Relaxed surfaces of LiAlTe2 (Pna21)

Miller indices refer to the conventional cell with roughly a = 7.4 Å, b = 9.0 Å, c = 7.1 Å. A slab's termination, or an adsorbate's site, needn't be the most stable one. Unless it was free, the lattice is the bulk crystal's, which may come from another functional.

A (010) slab (8 Al, 8 Li and 16 Te atoms), relaxed in r2SCAN+rVV10:
32
Lattice="7.1498 0 0 0 7.4434 0 0 0 30.068" pbc="T T F"
Te 6.428 6.862 6.82
Te 2.591 4.117 7.206
Li 3.828 6.589 7.486
Al 0.173 4.787 7.804
Li 7.1 0.555 9.228
Te 6.175 3.135 9.418
Te 2.73 0.676 9.534
Al 3.526 3.188 9.452
Te 2.693 4.407 11.615
Al 3.573 6.884 11.681
Te 6.205 6.927 11.681
Li 7.082 4.322 11.756
Te 2.622 0.481 13.878
Al 7.144 0.498 13.899
Li 3.54 3.053 13.876
Te 6.285 2.978 14.026
Te 6.285 6.699 16.042
Te 2.622 4.203 16.19
Al 7.144 4.22 16.169
Li 3.54 6.774 16.192
Li 7.082 0.6 18.312
Al 3.573 3.162 18.387
Te 6.205 3.205 18.387
Te 2.693 0.686 18.453
Te 2.73 4.398 20.534
Al 3.526 6.91 20.616
Te 6.175 6.857 20.65
Li 7.1 4.276 20.84
Al 0.173 1.066 22.264
Li 3.828 2.867 22.582
Te 2.591 0.395 22.862
Te 6.428 3.141 23.248

A (010) slab (8 Al, 8 Li and 16 Te atoms), relaxed in r2SCAN+rVV10:
32
Lattice="7.1498 0 0 0 7.4434 0 0 0 30.0116" pbc="T T F"
Te 2.625 0.203 6.793
Te 6.41 3.074 7.199
Li 3.671 2.59 7.477
Al 0.437 0.834 7.737
Li 3.443 6.854 9.272
Al 7.146 4.279 9.398
Te 6.246 6.762 9.351
Te 2.633 4.218 9.462
Te 6.189 3.226 11.599
Li 7.107 0.645 11.661
Te 2.72 0.676 11.694
Al 3.556 3.169 11.667
Te 2.708 4.4 13.817
Li 7.111 4.372 13.915
Al 3.543 6.887 13.858
Te 6.17 6.939 13.961
Te 2.596 0.504 16.05
Li 3.537 3.072 16.096
Al 7.118 0.556 16.154
Te 6.283 3.043 16.195
Al 7.131 4.274 18.344
Te 6.295 6.767 18.318
Te 2.614 4.217 18.412
Li 3.532 6.798 18.35
Te 6.208 3.225 20.55
Al 3.572 3.164 20.613
Li 7.018 0.589 20.739
Te 2.671 0.681 20.661
Al 4.011 6.609 22.275
Li 0.096 4.854 22.535
Te 2.836 4.37 22.813
Te 6.2 7.241 23.219

A (120) slab (12 Al, 12 Li and 24 Te atoms), relaxed in r2SCAN+rVV10:
48
Lattice="7.1498 0 0 0 17.3686 0 0 0 23.4153" pbc="T T F"
Te 2.609 17.171 6.697
Te 2.866 4.438 6.948
Te 2.666 12.828 7.126
Te 2.909 8.61 7.228
Li 0.23 8.511 7.514
Li 0.298 4.191 7.571
Al 0.481 17.213 7.897
Al 0.317 12.945 8.042
Li 3.336 2.051 8.146
Te 6.165 10.797 8.427
Li 3.388 15.2 8.41
Al 3.481 6.343 8.487
Al 3.48 10.761 8.549
Te 6.206 1.885 8.592
Te 6.217 15.115 8.552
Te 6.164 6.376 8.656
Te 2.556 1.811 10.899
Te 2.609 6.332 10.996
Te 2.665 10.815 11.032
Al 7.081 1.927 11.082
Al 7.146 6.237 11.052
Li 7.059 10.606 11.089
Te 2.69 15.045 11.115
Li 7.076 15.094 11.285
Li 3.501 4.045 12.131
Te 6.265 4.094 12.301
Li 3.484 8.534 12.327
Al 3.506 17.213 12.333
Te 6.24 8.324 12.384
Te 6.184 12.807 12.42
Al 3.571 12.903 12.364
Te 6.131 17.328 12.516
Te 2.59 12.763 14.759
Te 2.631 17.254 14.823
Te 2.642 4.024 14.863
Al 7.055 8.378 14.866
Al 7.056 12.797 14.929
Li 6.963 3.939 15.005
Te 2.59 8.342 14.988
Li 6.911 17.089 15.269
Al 3.892 6.194 15.373
Al 4.056 1.926 15.518
Li 3.873 14.949 15.844
Li 3.805 10.629 15.901
Te 6.484 10.53 16.188
Te 6.241 6.311 16.289
Te 6.441 14.701 16.467
Te 6.184 1.968 16.719

A (100) slab (8 Al, 8 Li and 16 Te atoms), relaxed in r2SCAN+rVV10:
32
Lattice="7.1498 0 0 0 8.9471 0 0 0 26.7994" pbc="T T F"
Te 6.588 5.665 6.845
Te 6.229 1.044 7.256
Li 4.005 5.529 7.412
Al 3.829 1.043 8.021
Te 2.59 7.791 8.207
Al 7.035 7.68 8.289
Li 6.987 3.499 8.406
Te 2.676 3.281 8.527
Li 3.519 7.838 10.845
Te 6.283 7.789 10.834
Al 3.53 3.404 11.034
Te 6.154 3.445 11.046
Te 2.572 5.586 12.074
Al 7.084 5.645 12.095
Li 7.095 1.119 12.156
Te 2.699 1.213 12.2
Li 3.52 5.593 14.643
Te 6.274 5.687 14.6
Te 6.147 1.112 14.725
Al 3.509 1.172 14.704
Te 2.579 7.919 15.753
Al 7.105 7.878 15.765
Te 2.708 3.315 15.965
Li 7.094 3.365 15.954
Te 6.251 7.755 18.272
Li 3.412 7.972 18.393
Al 3.46 3.207 18.51
Te 6.165 3.318 18.593
Al 0.254 5.517 18.778
Li 0.43 1.055 19.387
Te 2.654 5.518 19.543
Te 3.013 1.191 19.954

A (011) slab (8 Al, 8 Li and 16 Te atoms), relaxed in r2SCAN+rVV10 with the first 12 atoms held:
32
Lattice="7.4434 0 0 0 11.453 0 0 0 24.6962" pbc="T T F"
Te 4.409 4.34 10.648
Te 6.756 10.067 10.648
Al 6.895 3.867 11.347
Al 4.27 9.593 11.347
Te 3.225 0.448 11.981
Te 0.496 6.175 11.981
Li 3.067 5.606 12.715
Li 0.655 11.333 12.715
Te 6.947 2.269 13.436
Te 4.218 7.996 13.436
Li 4.376 1.678 14.152
Li 6.789 7.404 14.152
Te 4.174 1.389 7.584
Te 6.991 7.115 7.584
Li 0.538 4.713 7.708
Li 3.184 10.439 7.708
Li 6.423 0.588 8.793
Li 4.742 6.314 8.793
Te 0.715 2.663 9.379
Te 3.007 8.389 9.379
Al 3.273 2.069 9.876
Al 0.449 7.796 9.876
Te 3.01 3.925 14.87
Te 0.712 9.652 14.87
Al 0.478 3.448 15.593
Al 3.244 9.175 15.593
Al 4.313 5.673 16.214
Al 6.852 11.4 16.214
Te 6.858 5.711 16.363
Te 4.308 11.438 16.363
Te 0.535 1.758 17.553
Te 3.186 7.485 17.553

A (110) slab (8 Al, 8 Li and 16 Te atoms), relaxed in r2SCAN+rVV10:
32
Lattice="7.1498 0 0 0 11.6385 0 0 0 25.3217" pbc="T T F"
Te 6.548 1.01 6.941
Li 3.978 0.704 7.307
Te 2.746 7.87 8.169
Te 6.13 5.17 8.608
Li 0.017 7.713 8.575
Al 3.748 5.799 9.235
Al 7.038 0.322 9.275
Te 2.561 0.137 9.554
Al 3.522 9.46 10.154
Te 6.137 9.599 10.193
Te 2.533 4.165 10.744
Al 7.03 4.289 10.911
Te 6.347 1.834 11.375
Li 3.635 1.704 11.504
Te 2.684 8.429 12.443
Li 7.065 8.512 12.493
Li 3.49 5.769 12.829
Te 6.259 5.853 12.878
Li 0.06 0.939 13.817
Te 2.772 0.809 13.947
Al 3.455 9.993 14.411
Te 6.108 10.117 14.578
Te 2.562 4.682 15.129
Al 7.097 4.822 15.168
Te 6.136 2.505 15.767
Al 3.464 2.321 16.047
Al 0.173 8.482 16.087
Li 3.591 6.568 16.747
Te 2.555 9.111 16.714
Te 6.321 6.412 17.152
Li 0.403 1.939 18.014
Te 2.973 1.633 18.381

A (010) slab (12 Al, 12 Li and 24 Te atoms), relaxed in r2SCAN+rVV10 with the first 16 atoms held:
48
Lattice="7.1498 0 0 0 7.4434 0 0 0 39.0151" pbc="T T F"
Al 0.017 4.27 16.144
Te 6.325 6.756 16.077
Te 2.646 4.218 16.199
Li 3.575 6.789 16.185
Te 6.221 3.225 18.342
Li 0 0.655 18.357
Al 3.592 3.174 18.398
Te 2.75 0.687 18.464
Te 2.75 4.409 20.551
Al 3.592 6.895 20.617
Li 0 4.376 20.658
Te 6.221 6.947 20.673
Te 2.646 0.496 22.816
Li 3.575 3.067 22.83
Al 0.017 0.548 22.871
Te 6.325 3.035 22.938
Te 6.469 6.897 6.817
Te 2.632 4.157 7.205
Li 3.872 6.625 7.502
Al 0.213 4.822 7.799
Li 7.128 0.584 9.237
Te 6.207 3.17 9.407
Te 2.758 0.714 9.537
Al 3.559 3.225 9.453
Te 2.725 4.443 11.616
Li 7.114 4.361 11.739
Al 3.6 6.922 11.684
Te 6.232 6.964 11.698
Al 0.018 0.541 13.917
Te 2.648 0.512 13.884
Li 3.568 3.083 13.878
Te 6.313 3.024 14.005
Te 6.313 6.746 25.01
Te 2.648 4.234 25.131
Al 0.018 4.262 25.098
Li 3.568 6.805 25.137
Li 7.114 0.64 27.276
Al 3.6 3.2 27.331
Te 6.232 3.242 27.317
Te 2.725 0.722 27.399
Te 2.758 4.436 29.478
Al 3.559 6.947 29.562
Te 6.207 6.891 29.608
Li 7.128 4.306 29.778
Al 0.213 1.101 31.216
Li 3.872 2.903 31.513
Te 2.632 0.435 31.81
Te 6.469 3.176 32.198

A (010) slab (12 Al, 12 Li and 24 Te atoms), relaxed in r2SCAN+rVV10 with the first 16 atoms held:
48
Lattice="7.1498 0 0 0 7.4434 0 0 0 38.9587" pbc="T T F"
Al 0.017 0.548 16.133
Te 2.646 0.496 16.077
Li 3.575 3.067 16.092
Te 6.325 3.035 16.199
Te 6.325 6.756 18.286
Te 2.646 4.218 18.408
Al 0.017 4.27 18.352
Li 3.575 6.789 18.393
Li 0 0.655 20.565
Al 3.592 3.174 20.606
Te 6.221 3.225 20.551
Te 2.75 0.687 20.673
Te 2.75 4.409 22.759
Al 3.592 6.895 22.826
Li 0 4.376 22.867
Te 6.221 6.947 22.882
Te 2.664 0.204 6.79
Te 6.449 3.077 7.198
Li 3.714 2.592 7.478
Al 0.474 0.836 7.731
Te 6.28 6.765 9.345
Li 3.475 6.862 9.279
Al 0.037 4.283 9.398
Te 2.675 4.222 9.464
Te 6.229 3.229 11.599
Li 7.145 0.649 11.65
Te 2.758 0.681 11.707
Al 3.596 3.174 11.672
Te 2.748 4.406 13.821
Li -0.001 4.37 13.919
Al 3.585 6.894 13.872
Te 6.215 6.938 13.943
Te 2.64 0.505 25.015
Li 3.574 3.073 25.039
Al 0.01 0.55 25.087
Te 6.323 3.037 25.137
Al 0.021 4.269 27.287
Li 3.57 6.795 27.309
Te 6.333 6.762 27.252
Te 2.655 4.214 27.359
Te 6.25 3.222 29.495
Te 2.706 0.678 29.614
Al 3.612 3.16 29.561
Li 7.05 0.581 29.68
Al 4.049 6.607 31.227
Li 0.139 4.852 31.481
Te 2.874 4.366 31.761
Te 6.239 7.24 32.169

A (120) slab (20 Al, 20 Li and 40 Te atoms), relaxed in r2SCAN+rVV10 with the first 32 atoms held:
80
Lattice="7.1498 0 0 0 17.3686 0 0 0 31.084" pbc="T T F"
Te 6.325 4.101 12.248
Li 3.575 8.449 12.301
Li 3.575 4.074 12.357
Te 6.325 8.366 12.377
Al 3.592 12.87 12.376
Al 3.592 17.204 12.391
Te 6.221 17.277 12.37
Te 6.221 12.886 12.451
Te 2.646 12.633 14.799
Li 0 4.077 14.893
Te 2.646 8.242 14.879
Al 0.017 8.316 14.858
Al 0.017 12.649 14.873
Li 0 17.07 14.948
Te 2.75 17.153 14.873
Te 2.75 4.049 15.002
Te 6.325 10.481 16.082
Li 3.575 14.829 16.136
Al 3.592 1.882 16.211
Al 3.592 6.215 16.226
Te 6.221 6.288 16.205
Li 3.575 10.453 16.191
Te 6.325 14.746 16.211
Te 6.221 1.897 16.285
Te 2.646 1.644 18.633
Al 0.017 1.66 18.708
Te 2.75 6.165 18.707
Li 0 10.457 18.727
Te 2.646 14.622 18.714
Al 0.017 14.695 18.693
Li 0 6.081 18.783
Te 2.75 10.429 18.836
Te 2.75 17.178 6.756
Te 2.977 4.423 6.92
Te 2.758 12.821 7.13
Te 2.987 8.602 7.227
Li 0.309 8.526 7.516
Li 0.409 4.225 7.552
Al 0.583 17.231 7.876
Al 0.393 12.937 8
Li 3.436 2.079 8.216
Al 3.566 6.32 8.478
Al 3.559 10.746 8.547
Te 6.249 10.802 8.473
Te 6.292 15.116 8.45
Li 3.464 15.179 8.452
Te 6.327 1.91 8.561
Te 6.247 6.393 8.64
Te 2.672 1.837 10.987
Al 0.075 6.265 11.04
Te 2.688 6.27 10.977
Te 2.749 10.781 11.038
Al 0.045 1.955 11.054
Li 7.141 10.652 11.129
Te 2.757 15.034 11.158
Li 0.005 15.074 11.15
Li 3.58 16.825 19.934
Te 6.332 16.865 19.926
Te 6.324 3.75 20.046
Li 3.566 3.878 19.955
Al 3.65 8.265 20.044
Al 3.62 12.575 20.03
Te 6.263 8.261 20.107
Te 6.247 12.693 20.097
Te 2.672 8.137 22.444
Al 7.133 3.784 22.537
Te 2.752 12.621 22.523
Te 2.674 3.728 22.611
Al 7.141 8.21 22.606
Li 7.039 16.72 22.632
Te 2.718 16.783 22.633
Li 7.011 12.451 22.868
Al 3.968 1.594 23.084
Al 4.158 14.668 23.208
Li 3.984 10.305 23.532
Li 3.884 6.004 23.568
Te 6.562 5.929 23.857
Te 6.333 1.709 23.954
Te 6.551 10.108 24.164
Te 6.325 14.721 24.327
